Relaxed crystal structures

KBr2(ClO2) (C2), relaxed in r2SCAN:
{"group": "C2", "cell": {"a": 8.644, "b": 8.593, "c": 5.181, "beta": 117.11}, "sites": [["K", "2b", 0, 0, 0.5], ["Cl", "2a", 0, 0.2871, 0], ["O", "4c", 0.1466, 0.1846, 0.2329], ["Br", "4c", 0.3865, 0.1707, 0.0796]]}

Sr(ClO2)2 (Amm2), relaxed in r2SCAN:
{"group": "Amm2", "cell": {"a": 4.354, "b": 5.656, "c": 9.521}, "sites": [["Sr", "2a", 0, 0, 0], ["Cl", "2a", 0, 0, 0.3444], ["Cl", "2b", 0.5, 0, 0.6033], ["O", "4d", 0, 0.2306, 0.2517], ["O", "4e", 0.5, 0.2632, 0.0126]]}

Sr(ClO2)2 (Cm), relaxed in r2SCAN:
{"group": "Cm", "cell": {"a": 9.322, "b": 5.51, "c": 4.446, "beta": 88.04}, "sites": [["Sr", "2a", 0, 0, 0], ["Cl", "2a", 0.3254, 0, 0.171], ["Cl", "2a", 0.6154, 0, 0.5576], ["O", "4b", 0.2649, 0.2325, 1.0115], ["O", "4b", 0.0242, 0.2598, 0.5178]]}

SrBrO2(ClO2) (Cm), relaxed in r2SCAN:
{"group": "Cm", "cell": {"a": 9.449, "b": 5.67, "c": 4.381, "beta": 88.76}, "sites": [["Sr", "2a", 0, 0, 0], ["Cl", "2a", 0.3309, 0, 0.1629], ["Br", "2a", 0.6221, 0, 0.5744], ["O", "4b", 0.2668, 0.2266, 0.0077], ["O", "4b", 0.0221, 0.2475, 0.5079]]}

SrBrO2(ClO2) (Cm), relaxed in r2SCAN:
{"group": "Cm", "cell": {"a": 6.168, "b": 6.053, "c": 7.085, "beta": 64.02}, "sites": [["Sr", "2a", 0, 0, 0], ["Br", "2a", 0.3012, 0, 0.3047], ["Cl", "2a", 0.6006, 0, 0.6984], ["O", "4b", 0.1722, 0.2223, 0.2335], ["O", "4b", -0.0708, 0.2917, 0.7648]]}

BaBrO2(ClO2) (Cm), relaxed in r2SCAN:
{"group": "Cm", "cell": {"a": 9.763, "b": 5.79, "c": 4.724, "beta": 88.51}, "sites": [["Ba", "2a", 0, 0, 0], ["Br", "2a", 0.3252, 0, 0.1998], ["Cl", "2a", 0.6133, 0, 0.5716], ["O", "4b", 0.2613, 0.2389, 0.0237], ["O", "4b", 0.0257, 0.273, 0.5262]]}

Sc(ClO2)3 (R32), relaxed in r2SCAN:
{"group": "R32", "cell": {"a": 7.294, "c": 14.353}, "sites": [["Sc", "3a", 0, 0, 0], ["Cl", "9e", 0.3892, 0, 0.5], ["O", "18f", 0.544, 0.0572, 0.4151]]}

In(ClO2)3 (R32), relaxed in r2SCAN:
{"group": "R32", "cell": {"a": 6.918, "c": 14.505}, "sites": [["In", "3a", 0, 0, 0], ["Cl", "9e", 0.3708, 0, 0.5], ["O", "18f", 0.5138, 0.023, 0.4118]]}

ScBr2O4(ClO2) (C2), relaxed in r2SCAN:
{"group": "C2", "cell": {"a": 10.317, "b": 6.544, "c": 5.692, "beta": 110.48}, "sites": [["Sc", "2a", 0, 0, 0], ["Cl", "2b", 0, 0.7112, 0.5], ["Br", "4c", 0.188, 0.2696, 0.7132], ["O", "4c", 0.0767, 0.8469, 0.3621], ["O", "4c", 0.1965, 0.8995, 0.0333], ["O", "4c", 0.0452, 0.2457, -0.1972]]}

GaBr2O4(ClO2) (C2), relaxed in r2SCAN:
{"group": "C2", "cell": {"a": 10.619, "b": 6.029, "c": 6.04, "beta": 105.71}, "sites": [["Ga", "2a", 0, 0, 0], ["Cl", "2b", 0, 0.8426, 0.5], ["Br", "4c", 0.2217, 0.2536, 0.8266], ["O", "4c", 0.0665, 0.9961, 0.3511], ["O", "4c", 0.1211, 0.7557, -0.0084], ["O", "4c", 0.1237, 0.2438, 0.014]]}

GaBr2O4(ClO2) (P1), relaxed in r2SCAN:
{"group": "P1", "cell": {"a": 5.852, "b": 6.049, "c": 6.118, "alpha": 60.84, "beta": 88.6, "gamma": 75.79}, "sites": [["Ga", "1a", 0, 0, 0], ["Br", "1a", 0.1841, 0.4725, 0.5151], ["Br", "1a", 0.8224, 0.5847, 0.9285], ["Cl", "1a", 0.4737, 0.0885, 0.1019], ["O", "1a", 0.0482, 0.7364, 0.8892], ["O", "1a", 0.0505, 0.2169, 0.6495], ["O", "1a", 0.3476, 0.8724, 0.1395], ["O", "1a", 0.6448, 0.1271, 0.8879], ["O", "1a", 0.9477, 0.7484, 0.3428], ["O", "1a", 0.9541, 0.2516, 0.1247]]}

AlBr2O4(ClO2) (C2), relaxed in r2SCAN:
{"group": "C2", "cell": {"a": 10.445, "b": 5.978, "c": 5.945, "beta": 105.49}, "sites": [["Al", "2a", 0, 0, 0], ["Cl", "2b", 0, 0.8433, 0.5], ["Br", "4c", 0.2218, 0.253, 0.8264], ["O", "4c", 0.0617, 0.9997, 0.3414], ["O", "4c", 0.1195, 0.7654, -0.0108], ["O", "4c", 0.1233, 0.234, 0.0176]]}

AlBr2O4(ClO2) (P1), relaxed in r2SCAN:
{"group": "P1", "cell": {"a": 5.782, "b": 5.977, "c": 6.078, "alpha": 60.59, "beta": 77.42, "gamma": 76.83}, "sites": [["Al", "1a", 0, 0, 0], ["Br", "1a", 0.1759, 0.4882, 0.9316], ["Br", "1a", 0.8166, 0.0133, 0.515], ["Cl", "1a", 0.5213, 0.8144, 0.1027], ["O", "1a", 0.032, 0.6372, 0.1179], ["O", "1a", 0.0487, 0.9146, 0.3321], ["O", "1a", 0.3447, 0.9891, 0.8938], ["O", "1a", 0.6603, 0.9977, 0.1269], ["O", "1a", 0.954, 0.3623, 0.8942], ["O", "1a", 0.9649, 0.1162, 0.6589]]}

GaBr2O4(ClO2) (P21), relaxed in r2SCAN:
{"group": "P2_1", "cell": {"a": 8.214, "b": 6.839, "c": 7.755, "beta": 126.24}, "sites": [["Ga", "2a", 0.691, 0, 0.3713], ["Br", "2a", 0.6705, 0.2346, 0.708], ["Br", "2a", 0.0653, 0.1261, 0.3625], ["Cl", "2a", 0.3352, 0.124, 0.9106], ["O", "2a", 0.7736, 0.2272, 0.5654], ["O", "2a", 0.8117, 0.0713, 0.2276], ["O", "2a", 0.4418, 0.1505, 0.1573], ["O", "2a", 0.4428, 0.3537, 0.5231], ["O", "2a", 0.0606, 0.3794, 0.3844], ["O", "2a", 0.4327, 0.2628, 0.8323]]}

GaBr2O4(ClO2) (P21/m), relaxed in r2SCAN:
{"group": "P2_1/m", "cell": {"a": 6.77, "b": 9.459, "c": 6.815, "beta": 120.13}, "sites": [["Ga", "2a", 0, 0, 0], ["Cl", "2e", 1.0536, 0.25, 0.3333], ["Br", "2e", 0.3025, 0.25, -0.0583], ["Br", "2e", 0.6449, 0.25, 0.69], ["O", "4f", 0.1591, 0.115, 0.2852], ["O", "4f", 0.123, 0.105, 0.8352], ["O", "4f", 0.7104, 0.1057, 0.8691]]}
